Relaxed point defects in Zr2SiN (P63/mmc)

Each is one defect in a periodic cell, named by the atoms that it adds and removes. Nearby atoms may have rearranged, and its site needn't be the most stable one. Unless it was free, the lattice is the bulk crystal's, which may come from another functional.

One N vacancy (N17Si18Zr36), relaxed in r2SCANh:
71
Lattice="-9.7828 0 0 4.8914 -8.4722 0 0 0 13.3588" pbc="T T T"
N -3.247 -5.624 0
N 3.247 -5.624 0
N -4.891 -2.824 0.016
N -1.644 -2.848 0
N 1.644 -2.848 0
N -6.495 0 0
N -3.288 0 0
Zr -3.206 -7.499 1.293
Zr 0 -7.535 1.28
Zr 3.206 -7.499 1.293
Zr -4.891 -4.731 1.281
Zr -1.634 -4.705 1.28
Zr 1.634 -4.705 1.28
Zr -6.543 -1.871 1.281
Zr -3.24 -1.871 1.281
Zr 0 -1.946 1.293
Si -4.891 -6.744 3.34
Si -1.576 -6.558 3.335
Si 1.576 -6.558 3.335
Si 0 -3.828 3.335
Si -6.429 -3.712 3.346
Si -3.354 -3.712 3.346
Si -4.891 -1.049 3.346
Si -8.286 -0.864 3.34
Si -1.496 -0.864 3.34
Zr -3.251 -7.525 5.404
Zr 0 -7.543 5.399
Zr 3.251 -7.525 5.404
Zr -4.891 -4.711 5.41
Zr -1.641 -4.7 5.399
Zr 1.641 -4.7 5.399
Zr -6.525 -1.881 5.41
Zr -3.258 -1.881 5.41
Zr 0 -1.894 5.404
N -3.259 -5.645 6.679
N 0 -5.648 6.663
N 3.259 -5.645 6.679
N -4.891 -2.824 6.696
N -1.632 -2.827 6.679
N 1.632 -2.827 6.679
N -6.518 0 6.679
N -3.265 0 6.679
N 0 0 6.679
Zr -1.634 -6.591 7.949
Zr 1.634 -6.591 7.949
Zr 0 -3.761 7.949
Zr -4.891 -6.578 7.955
Zr -6.533 -3.772 7.959
Zr -3.25 -3.772 7.959
Zr -8.142 -0.947 7.955
Zr -4.891 -0.929 7.959
Zr -1.641 -0.947 7.955
Si -3.395 -7.608 10.019
Si 3.395 -7.608 10.019
Si 0 -7.423 10.013
Si -1.537 -4.761 10.013
Si 1.537 -4.761 10.013
Si -4.891 -4.644 10.023
Si -6.468 -1.914 10.023
Si -3.315 -1.914 10.023
Si 0 -1.728 10.019
Zr -1.651 -6.602 12.078
Zr 1.651 -6.602 12.078
Zr -4.891 -6.527 12.066
Zr -6.525 -3.767 12.078
Zr -3.257 -3.767 12.078
Zr 0 -3.741 12.078
Zr -8.098 -0.973 12.066
Zr -1.685 -0.973 12.066
Zr -4.891 -0.937 12.078
N 0 -5.648 13.343
